Relaxed structures from a DFT study of an O vacancy near the interface of Al2O3 on Si(001)

They can include metastable forms and reference structures, such as a clean host or a free molecule. Learned potentials proposed many of the starting structures, and made any amorphous part.

A reaction's end (Al54H6O92Si104, charge +2), relaxed in r2SCAN:
256
Lattice="10.8885 0 0 0 10.8885 0 0.0498 0.3116 31.9149" pbc="T T T"
O 1.43 4.233 0.041
O 4.027 7.093 0.114
Si 8.359 2.566 0.547
Si 0.215 5.279 0.512
Si 5.098 5.92 0.53
Si 6.004 10.404 0.492
Si 7.738 8.745 0.626
Si 10.682 0.429 0.672
Si 2.554 3.179 0.662
Si 3.031 8.248 0.717
Si 6.856 1.323 1.831
Si 1.367 6.948 1.787
Si 6.802 6.967 1.83
Si 1.43 1.539 1.932
Si 9.553 4.154 1.869
Si 9.486 9.683 1.87
Si 4.092 4.33 1.961
Si 4.31 9.666 1.999
Si 5.506 2.832 3.128
Si 2.839 0.151 3.215
Si 8.199 5.581 3.15
Si 0.03 8.306 3.155
Si 8.203 0.125 3.331
Si 0.01 2.844 3.301
Si 2.697 5.649 3.288
Si 5.545 8.255 3.365
Si 6.84 4.215 4.516
Si 9.547 6.959 4.534
Si 1.408 9.674 4.521
Si 4.144 1.542 4.57
Si 1.37 4.248 4.615
Si 4.091 6.955 4.644
Si 9.556 1.499 4.652
Si 6.872 9.645 4.682
Si 0.066 0.122 5.941
Si 2.764 2.877 5.944
Si 0.012 5.614 5.949
Si 5.483 5.557 5.929
Si 5.483 0.164 5.962
Si 8.184 2.889 5.952
Si 2.742 8.34 5.957
Si 8.243 8.282 5.994
Si 1.396 1.511 7.292
Si 6.832 1.533 7.316
Si 4.113 4.238 7.295
Si 9.54 4.255 7.298
Si 6.829 6.936 7.297
Si 1.382 6.978 7.302
Si 4.103 9.7 7.301
Si 9.592 9.679 7.309
Si 2.751 0.154 8.676
Si 8.221 0.16 8.663
Si 0.018 2.873 8.656
Si 5.466 2.893 8.678
Si 2.761 5.602 8.659
Si 8.196 5.598 8.681
Si 0.048 8.329 8.691
Si 5.473 8.322 8.659
Si 4.095 1.533 10.002
Si 9.549 1.529 10.043
Si 1.372 4.251 9.991
Si 6.831 4.252 10.024
Si 4.116 6.965 10.02
Si 9.547 6.988 10.009
Si 1.393 9.695 10.042
Si 6.848 9.694 9.999
Si 5.504 0.203 11.344
Si 0.03 0.158 11.42
Si 2.711 2.869 11.365
Si 8.163 2.887 11.416
Si 0.02 5.622 11.363
Si 5.516 5.637 11.408
Si 2.75 8.308 11.399
Si 8.2 8.335 11.4
Si 4.129 4.215 12.633
Si 4.161 9.711 12.634
Si 9.511 4.312 12.7
Si 1.361 1.542 12.774
Si 6.804 1.533 12.792
Si 1.359 6.956 12.752
Si 6.886 6.991 12.806
Si 9.543 9.689 12.767
Si 2.8 5.544 13.999
Si 2.821 11.009 14.026
Si 5.391 2.92 14.132
Si 10.799 2.949 14.079
Si 5.528 8.459 14.079
Si 8.195 0.164 14.154
Si 8.248 5.614 14.227
Si 10.862 8.289 14.162
Si 4.137 7.009 15.22
Si 1.437 4.188 15.344
Si 1.406 9.704 15.345
Si 4.087 1.469 15.484
Si 9.424 1.648 15.512
Si 6.763 4.277 15.502
Si 6.847 9.753 15.583
Si 9.59 6.956 15.689
Si 0.397 0.598 16.444
Si 2.129 2.259 16.55
Si 2.672 8.173 16.61
Si 5.651 5.998 16.674
Si 5.906 0.69 16.813
Si 7.566 2.511 16.849
Si 0.54 5.801 16.785
Si 7.965 8.18 17.021
O 1.578 7.036 17.122
O 6.794 7.038 17.265
H 4.887 5.511 17.835
O 3.614 8.745 17.761
H 0.138 0.275 17.872
H 4.432 2.93 17.87
H 4.977 3.384 18.086
O 2.181 2.369 18.201
O 0.506 5.03 18.225
O 8.474 8.815 18.4
O 5.756 0.538 18.458
O 7.597 2.747 18.496
Al 1.145 3.621 19.314
Al 1.796 0.891 19.388
Al 7.226 1.088 19.428
O 1.663 10.061 19.387
O 8.914 0.573 19.495
Al 3.665 8.537 19.482
O 2.576 4.68 19.649
O 0.467 2.033 19.799
O 7.884 5.576 19.781
Al 1.222 6.071 19.788
O 5.332 7.679 19.782
O 5.529 4.667 19.899
O 2.27 7.544 20.005
Al 8.663 9.668 19.961
Al 6.266 6.241 20.101
O 10.702 7.196 20.066
Al 7.264 3.752 20.204
O 3.165 1.278 20.433
Al 0.877 8.794 20.389
Al 4.847 0.624 20.463
O 6.189 2.066 20.488
O 4.428 9.786 20.482
O 6.99 10.364 20.48
Al 9.875 1.567 20.624
O 0.314 4.671 20.594
Al 9.095 6.625 20.62
Al 3.968 4.444 20.669
O 10.204 9.641 20.817
Al 5.986 8.943 20.942
O 8.794 2.937 20.951
O 8.072 8.124 21.034
O 4.207 3.163 21.845
O 6.188 6.501 21.859
O 3.445 5.569 22.023
O 10.545 0.917 22.122
Al 3.034 1.839 22.142
O 6.902 3.997 22.085
O 1.397 9.172 22.132
Al 10.512 4.644 22.183
O 9.073 5.696 22.152
O 5.041 0.79 22.277
Al 5.818 2.5 22.371
O 1.689 3.101 22.384
Al 10.672 10.003 22.569
O 6.203 9.161 22.732
Al 8.376 3.092 22.847
Al 4.717 6.484 22.804
Al 8.216 8.413 22.872
O 7.381 1.654 22.993
Al 2.27 4.645 23.006
Al 7.234 5.548 23.127
O 0.812 5.655 23.081
O 10.007 8.245 23.145
Al 6.695 10.919 23.051
O 10.128 3.243 23.199
O 4.011 7.99 23.239
O 2.131 0.842 23.264
O 8.373 10.168 23.334
Al 0.547 1.949 23.352
Al 2.44 8.749 23.442
Al 0.051 7.015 24.003
O 7.676 7.132 23.964
O 5.51 5.557 24.053
O 5.343 2.73 24.163
O 8.044 4.321 24.253
Al 4.965 9.181 24.325
O 10.86 10.608 24.32
O 3.018 4.16 24.503
O 1.493 7.831 24.625
O 5.784 10.781 24.643
O 3.194 9.759 24.73
Al 4.774 4.223 24.828
Al 9.212 10.395 24.904
Al 1.989 0.382 25.026
Al 5.006 1.349 25.184
O 0.972 2.097 25.177
O 10.274 6.125 25.366
O 3.337 1.516 25.643
Al 8.879 5.038 25.593
Al 7.399 7.647 25.656
O 5.702 8.238 25.651
Al 2.288 3.102 25.846
O 8.597 8.97 25.764
O 8.577 0.546 26.219
Al 2 8.425 26.258
O 7.712 6.055 26.441
O 1.425 10.196 26.483
O 4.517 4.332 26.581
O 1.843 4.855 26.645
O 5.803 1.921 26.659
O 9.869 4.192 26.812
O 3.463 7.411 26.789
Al 0.271 5.722 26.948
Al 3.397 5.682 27.119
Al 7.338 1.307 27.182
O 0.793 7.493 27.223
Al 5.189 8.079 27.435
Al 8.228 9.699 27.409
O 2.73 2.821 27.726
O 7.218 8.246 27.698
Al 4.712 2.833 27.759
Al 0.392 10.816 27.782
Al 9.648 2.939 27.981
O 9.929 9.682 28.033
O 7.938 2.613 28.156
Al 7.593 6.545 28.173
O 7.053 10.84 28.25
O 10.613 1.495 28.326
O 5.633 6.497 28.274
O 4.664 9.399 28.382
O 9.415 6.855 28.54
Al 10.636 8.087 28.536
O 0.483 5.2 28.714
O 4.404 1.32 28.849
Al 1.884 4.162 28.813
O 3.305 5.233 28.89
Al 2.676 1.499 28.97
O 5.593 3.733 29.021
O 1.775 10.896 28.967
Al 5.439 10.721 29.129
O 7.939 5.186 29.296
Al 4.996 5.362 29.443
Al 7.288 3.59 29.532
Al 9.78 5.372 29.622
O 9.858 3.471 29.68
O 1.62 2.676 29.885
O 0.563 8.516 29.95
Al 10.835 2.052 30.162
Al 1.379 9.904 30.399
O 5.702 10.873 30.85
O 0.36 0.403 31.03
O 5.54 5.554 31.051
O 7.515 3.135 31.168
O 10.239 5.983 31.18
H 8.208 8.678 31.159
H 3.424 2.874 31.501
O 2.606 9.636 31.538
O 9.777 1.979 31.901

A reaction's end (Al54H6O92Si104, charge +2), relaxed in r2SCAN:
256
Lattice="10.8885 0 0 0 10.8885 0 0.0498 0.3116 31.9149" pbc="T T T"
O 4.061 7.077 0.086
Si 8.378 2.558 0.55
Si 0.267 5.29 0.498
Si 5.128 5.907 0.528
Si 6.017 10.424 0.484
Si 7.748 8.758 0.619
Si 10.704 0.409 0.693
Si 2.585 3.194 0.662
Si 3.069 8.24 0.691
Si 6.872 1.327 1.838
Si 9.592 4.154 1.847
Si 1.402 6.956 1.784
Si 6.825 6.967 1.823
Si 1.45 1.551 1.928
Si 9.497 9.677 1.884
Si 4.115 4.336 1.972
Si 4.325 9.672 1.982
Si 5.524 2.833 3.138
Si 8.23 5.583 3.135
Si 2.857 0.156 3.209
Si 0.05 8.301 3.156
Si 8.214 0.127 3.341
Si 0.026 2.85 3.301
Si 2.719 5.658 3.295
Si 5.558 8.264 3.354
Si 6.872 4.216 4.517
Si 9.573 6.949 4.543
Si 1.43 9.674 4.525
Si 4.166 1.534 4.583
Si 1.394 4.246 4.624
Si 9.579 1.499 4.661
Si 4.118 6.959 4.653
Si 6.889 9.637 4.695
Si 0.084 0.125 5.939
Si 2.781 2.876 5.946
Si 5.507 5.561 5.922
Si 5.499 0.157 5.973
Si 8.206 2.892 5.955
Si 0.034 5.611 5.954
Si 2.76 8.341 5.956
Si 8.259 8.278 5.992
Si 1.422 1.501 7.307
Si 6.86 1.526 7.33
Si 4.145 4.231 7.298
Si 9.57 4.246 7.317
Si 6.857 6.921 7.311
Si 1.409 6.971 7.316
Si 4.12 9.685 7.323
Si 9.619 9.669 7.314
Si 2.764 0.146 8.684
Si 8.246 0.149 8.658
Si 0.045 2.865 8.66
Si 5.486 2.891 8.674
Si 2.791 5.599 8.653
Si 8.217 5.59 8.687
Si 0.068 8.332 8.686
Si 5.493 8.305 8.659
Si 4.126 1.519 10.011
Si 1.417 4.237 9.999
Si 6.855 4.236 10.043
Si 4.144 6.945 10.045
Si 9.573 6.988 10.018
Si 6.869 9.678 10.003
Si 9.58 1.508 10.054
Si 1.408 9.682 10.069
Si 5.519 0.179 11.336
Si 0.059 5.625 11.33
Si 0.042 0.151 11.443
Si 2.755 2.859 11.363
Si 8.178 2.852 11.403
Si 5.542 5.617 11.422
Si 2.776 8.304 11.399
Si 8.215 8.335 11.394
Si 9.545 4.294 12.648
Si 4.172 4.178 12.681
Si 1.393 6.941 12.749
Si 4.181 9.707 12.667
Si 1.411 1.53 12.786
Si 6.826 1.483 12.805
Si 6.898 7.004 12.817
Si 9.535 9.683 12.805
Si 10.855 2.973 14.013
Si 2.834 5.535 13.981
Si 8.293 5.605 14.137
Si 10.889 8.289 14.126
Si 5.525 8.45 14.103
Si 2.843 11.002 14.063
Si 8.151 0.138 14.223
Si 5.44 2.832 14.159
Si 1.452 4.212 15.337
Si 4.129 7 15.251
Si 9.501 1.648 15.443
Si 6.8 4.284 15.428
Si 1.414 9.685 15.371
Si 4.079 1.464 15.596
Si 9.609 6.939 15.613
Si 6.818 9.695 15.717
Si 0.449 0.631 16.41
Si 2.134 2.323 16.58
Si 5.661 5.917 16.62
Si 2.656 8.158 16.618
Si 0.517 5.827 16.715
Si 8.034 2.902 16.853
Si 7.989 8.044 16.966
Si 5.611 0.423 17.099
H 6.776 1.575 17.052
O 1.574 7.02 17.206
O 6.853 6.879 17.27
H 4.914 5.307 17.737
H 0.097 0.389 17.848
O 3.599 8.753 17.788
O 0.365 5.07 18.171
O 2.089 2.438 18.255
O 8.586 8.637 18.339
O 8.335 3.183 18.409
O 5.367 0.409 18.807
H 8.643 1.654 18.923
Al 1.533 0.926 19.241
Al 0.906 3.698 19.259
O 1.512 10.1 19.263
Al 3.784 8.218 19.412
O 8.608 0.889 19.568
O 5.492 7.628 19.568
O 0.251 2.088 19.728
O 2.322 4.706 19.718
Al 1.129 6.154 19.673
O 5.267 4.799 19.831
O 7.941 5.506 19.863
Al 6.807 0.736 20.009
Al 6.281 6.135 20.043
O 10.696 7.344 20.04
O 2.27 7.517 19.988
Al 8.708 9.132 19.985
Al 7.734 3.737 20.166
O 6.559 2.434 20.279
Al 0.89 8.86 20.344
O 7.134 9.921 20.419
Al 4.264 11.077 20.368
O 2.789 1.094 20.533
O 10.829 4.913 20.518
Al 3.807 4.455 20.609
Al 9.347 6.3 20.731
O 4.274 9.387 20.673
Al 9.846 1.533 20.765
O 10.139 9.777 20.761
Al 5.958 8.631 21.044
O 9.105 3.08 21.219
O 8.293 7.829 21.15
O 5.503 0.67 21.574
O 4.085 3.007 21.631
O 6.096 6.704 21.767
Al 2.604 2.062 22.027
Al 5.846 2.566 22.048
O 3.431 5.534 22.035
O 1.436 3.397 22.115
O 6.942 4.071 22.081
O 1.37 9.259 22.113
O 10.621 0.907 22.158
Al 10.577 4.346 22.226
O 9.109 5.533 22.353
Al 10.603 10.002 22.557
O 7.411 1.642 22.825
Al 4.689 6.474 22.781
O 6.223 9.127 22.759
Al 8.286 8.335 22.895
Al 6.757 10.885 22.916
Al 8.357 3.123 23.01
Al 2.2 4.733 23.007
O 0.745 5.658 23.087
Al 7.277 5.528 23.166
O 10.058 8.281 23.209
O 8.412 10.143 23.239
O 3.984 7.958 23.276
O 2.074 1.118 23.387
Al 2.434 8.783 23.41
O 10.109 3.1 23.537
Al 0.289 1.648 23.77
O 5.318 2.699 23.918
O 5.505 5.527 23.981
Al 0.049 6.99 24.033
O 7.666 7.111 23.989
Al 4.992 9.195 24.267
O 10.72 10.781 24.319
O 2.976 4.017 24.378
O 7.945 4.276 24.376
O 5.768 10.857 24.438
O 3.26 9.905 24.543
O 1.499 7.878 24.615
Al 4.738 4.162 24.694
Al 9.1 10.434 24.884
Al 2.231 0.46 25.131
Al 5.12 1.429 25.095
O 10.245 6.134 25.393
O 1.029 1.981 25.471
Al 8.869 5.026 25.644
O 5.692 8.297 25.645
O 3.496 1.601 25.724
Al 7.371 7.648 25.683
O 8.522 9.016 25.725
Al 2.309 3.165 25.916
O 8.546 0.628 26.15
Al 1.969 8.374 26.29
O 1.514 10.173 26.435
O 4.454 4.307 26.463
O 1.851 4.93 26.47
O 7.697 6.06 26.458
O 5.905 2.025 26.558
O 9.886 4.188 26.837
O 3.461 7.414 26.776
Al 0.285 5.687 26.948
Al 3.372 5.672 27.093
Al 7.371 1.359 27.191
O 0.776 7.469 27.219
Al 5.171 8.085 27.434
Al 8.218 9.704 27.408
Al 4.716 2.837 27.68
O 7.233 8.243 27.688
Al 0.436 10.835 27.735
O 2.714 2.905 27.784
O 9.95 9.691 27.927
Al 9.689 2.94 28.025
O 7.974 2.623 28.198
Al 7.601 6.542 28.192
O 7.054 10.858 28.204
O 5.633 6.507 28.257
O 10.611 1.47 28.356
O 4.675 9.415 28.369
O 9.427 6.844 28.53
Al 10.621 8.099 28.514
O 4.427 1.327 28.75
O 0.54 5.181 28.696
O 5.592 3.755 28.947
O 3.306 5.26 28.874
O 1.808 10.906 28.927
Al 2.699 1.514 28.969
Al 1.911 4.168 29.043
Al 5.449 10.734 29.124
O 7.958 5.184 29.303
Al 4.998 5.375 29.434
Al 7.267 3.604 29.545
Al 9.81 5.37 29.632
O 9.929 3.484 29.702
O 0.562 8.559 29.894
O 1.645 2.622 29.953
Al 10.836 2.019 30.211
Al 1.411 9.913 30.382
O 5.716 10.92 30.828
O 0.392 0.379 31.041
O 5.555 5.527 31.035
H 8.222 8.699 31.147
O 7.541 3.122 31.155
O 10.307 6.015 31.152
H 3.479 2.898 31.507
O 2.668 9.595 31.463
O 9.79 1.948 31.882
O 1.542 4.568 31.87

A reaction's end (Al54H6O92Si104, charge +2), relaxed in r2SCAN:
256
Lattice="10.8885 0 0 0 10.8885 0 0.0498 0.3116 31.9149" pbc="T T T"
O 4.106 7.125 0.07
Si 8.395 2.568 0.549
Si 0.252 5.375 0.494
Si 5.168 5.956 0.536
Si 6.059 10.427 0.495
Si 2.628 3.261 0.594
Si 7.802 8.783 0.615
Si 10.724 0.424 0.675
Si 3.108 8.29 0.662
Si 6.898 1.345 1.842
Si 9.645 4.151 1.838
Si 1.453 6.999 1.771
Si 6.878 6.999 1.818
Si 1.478 1.608 1.867
Si 9.538 9.701 1.889
Si 4.13 4.389 1.957
Si 4.36 9.699 1.98
Si 5.549 2.866 3.116
Si 8.289 5.61 3.115
Si 2.899 0.215 3.171
Si 0.094 8.332 3.151
Si 8.254 0.154 3.338
Si 0.084 2.874 3.294
Si 2.747 5.691 3.294
Si 5.602 8.29 3.346
Si 6.919 4.245 4.489
Si 9.624 6.974 4.533
Si 1.483 9.719 4.496
Si 9.631 1.521 4.646
Si 4.207 1.57 4.568
Si 1.438 4.274 4.622
Si 4.168 6.986 4.641
Si 6.933 9.663 4.687
Si 0.14 0.154 5.924
Si 2.834 2.909 5.938
Si 8.26 2.923 5.928
Si 0.084 5.642 5.946
Si 5.564 5.59 5.905
Si 2.816 8.383 5.931
Si 5.548 0.192 5.954
Si 8.312 8.307 5.978
Si 1.479 1.527 7.293
Si 6.921 1.556 7.305
Si 4.209 4.259 7.283
Si 9.623 4.271 7.3
Si 6.916 6.949 7.296
Si 1.471 7.006 7.292
Si 4.179 9.717 7.306
Si 9.68 9.695 7.297
Si 8.311 0.182 8.635
Si 0.107 2.896 8.641
Si 2.86 5.637 8.629
Si 5.557 8.34 8.64
Si 2.827 0.175 8.668
Si 5.556 2.919 8.654
Si 8.28 5.617 8.669
Si 0.135 8.36 8.666
Si 4.202 1.541 9.986
Si 9.647 1.539 10.034
Si 1.492 4.267 9.972
Si 6.92 4.268 10.026
Si 4.213 6.979 10.025
Si 9.649 7.006 9.994
Si 6.944 9.707 9.982
Si 1.478 9.705 10.05
Si 5.595 0.206 11.317
Si 2.845 2.895 11.33
Si 0.142 5.653 11.31
Si 0.114 0.177 11.414
Si 8.252 2.89 11.382
Si 5.613 5.656 11.402
Si 2.849 8.332 11.387
Si 8.294 8.353 11.362
Si 9.624 4.33 12.628
Si 1.506 1.554 12.733
Si 4.251 4.219 12.664
Si 1.478 6.959 12.741
Si 4.269 9.724 12.652
Si 6.897 1.524 12.777
Si 6.978 7.035 12.796
Si 9.617 9.692 12.768
Si 2.938 0.155 14.024
Si 0.071 2.993 13.951
Si 2.916 5.555 13.991
Si 5.537 2.899 14.142
Si 8.383 5.651 14.123
Si 0.088 8.312 14.107
Si 5.611 8.466 14.099
Si 8.216 0.141 14.155
Si 9.633 1.598 15.317
Si 1.514 4.219 15.326
Si 4.251 6.991 15.271
Si 1.542 9.69 15.324
Si 6.935 4.308 15.437
Si 4.157 1.532 15.549
Si 9.689 6.986 15.61
Si 6.898 9.745 15.692
Si 0.546 0.606 16.355
Si 2.187 2.32 16.562
Si 2.759 8.162 16.602
Si 8.299 2.899 16.732
Si 0.586 5.845 16.701
Si 5.822 5.959 16.657
Si 5.695 0.521 17.03
H 6.921 1.619 17.037
Si 8.101 8.145 16.975
O 1.641 7.046 17.107
O 6.952 6.994 17.279
H 0.147 0.371 17.782
H 5.123 5.337 17.801
O 3.627 8.727 17.836
O 2.079 2.39 18.236
O 8.877 3.335 18.163
O 0.47 5.093 18.159
O 8.704 8.761 18.331
O 5.337 0.553 18.706
Al 1.531 0.842 19.237
Al 0.886 3.61 19.227
O 1.452 10.021 19.291
Al 3.695 8.166 19.466
O 0.27 1.992 19.744
O 6.782 2.635 19.657
H 5.966 3.24 19.671
O 5.324 7.392 19.711
O 8.592 0.611 19.775
Al 8.224 3.726 19.766
O 2.278 4.604 19.798
O 7.872 5.476 19.819
Al 1.049 6.032 19.758
Al 6.835 0.818 19.882
O 5.154 4.543 19.886
Al 8.615 9.522 19.906
O 2.182 7.436 19.997
O 10.633 7.212 20.142
Al 6.163 5.903 20.161
O 6.875 9.904 20.165
Al 4.33 0.201 20.272
O 10.774 4.696 20.438
Al 0.809 8.768 20.364
O 2.822 1.061 20.499
O 4.271 9.406 20.614
Al 9.816 1.435 20.724
Al 3.696 4.34 20.744
Al 9.123 6.47 20.75
O 10.119 9.647 20.81
Al 5.979 8.588 20.944
O 8.079 7.96 21.099
O 9.035 2.984 21.17
O 5.633 0.869 21.391
O 4.032 2.914 21.79
O 6.095 6.477 21.865
Al 2.523 1.952 22.036
O 3.37 5.451 22.129
O 1.32 9.17 22.132
O 10.555 0.843 22.157
O 1.404 3.32 22.188
O 6.803 3.972 22.191
Al 10.509 4.317 22.173
O 9.016 5.522 22.275
Al 5.732 2.577 22.407
Al 10.568 9.938 22.565
O 6.152 9.129 22.674
Al 4.639 6.405 22.843
Al 8.177 8.338 22.888
Al 6.71 10.877 22.9
O 7.313 1.644 22.976
Al 8.282 3.122 22.99
Al 2.119 4.655 23.107
O 0.665 5.608 23.052
Al 7.169 5.496 23.194
O 3.943 7.921 23.226
O 9.956 8.226 23.198
O 8.327 10.132 23.247
O 1.977 1.002 23.371
Al 2.369 8.682 23.418
O 10.032 3.075 23.48
Al 0.209 1.613 23.742
Al 10.851 6.938 24.019
O 7.575 7.111 23.997
O 5.248 2.72 24.137
O 5.419 5.52 24.106
Al 4.9 9.165 24.236
O 10.647 10.729 24.325
O 7.93 4.292 24.387
O 5.63 10.847 24.357
O 2.904 3.987 24.497
O 1.434 7.781 24.62
O 3.161 9.796 24.566
Al 4.647 4.196 24.874
Al 9.021 10.427 24.894
Al 2.112 0.36 25.109
Al 5.013 1.355 25.192
O 10.192 6.102 25.402
O 0.911 1.927 25.456
O 5.582 8.289 25.638
O 3.372 1.466 25.663
Al 8.802 5.044 25.679
Al 7.275 7.651 25.695
O 8.444 9.009 25.736
Al 2.197 3.068 25.98
O 8.443 0.618 26.16
Al 1.882 8.315 26.299
O 1.411 10.109 26.442
O 1.741 4.864 26.537
O 7.628 6.073 26.493
O 4.428 4.366 26.616
O 5.781 1.95 26.661
O 9.813 4.24 26.921
O 3.35 7.344 26.863
Al 0.228 5.658 26.996
Al 7.301 1.35 27.24
Al 3.209 5.59 27.238
O 0.655 7.45 27.224
Al 5.06 8.069 27.45
Al 8.141 9.697 27.421
O 2.774 2.771 27.684
O 7.115 8.255 27.665
Al 0.371 10.843 27.73
Al 4.633 2.827 27.778
O 9.875 9.708 27.952
Al 9.628 2.966 28.071
O 7.913 2.631 28.227
Al 7.493 6.573 28.224
O 5.559 6.527 28.341
O 7.003 10.849 28.252
O 10.532 1.479 28.374
O 4.596 9.423 28.376
Al 10.549 8.118 28.535
O 9.276 6.949 28.646
O 0.456 5.332 28.828
O 4.38 1.333 28.911
O 1.75 10.959 28.909
Al 2.639 1.582 28.963
O 5.529 3.754 29.025
O 3.197 5.233 29.055
Al 5.381 10.726 29.156
O 7.886 5.187 29.311
Al 4.936 5.37 29.494
Al 7.203 3.609 29.574
O 9.904 3.522 29.738
Al 1.701 4.496 29.735
Al 9.686 5.443 29.663
O 0.574 8.566 29.874
O 1.584 2.684 29.959
Al 10.799 2.013 30.185
Al 1.419 9.932 30.342
O 5.741 10.866 30.851
O 0.39 0.381 31.032
O 5.571 5.527 31.07
H 8.273 8.731 31.143
O 7.532 3.145 31.181
O 10.226 6.068 31.197
H 3.518 3.008 31.419
O 2.678 9.627 31.436
O 1.604 4.699 31.634
O 9.784 1.945 31.874
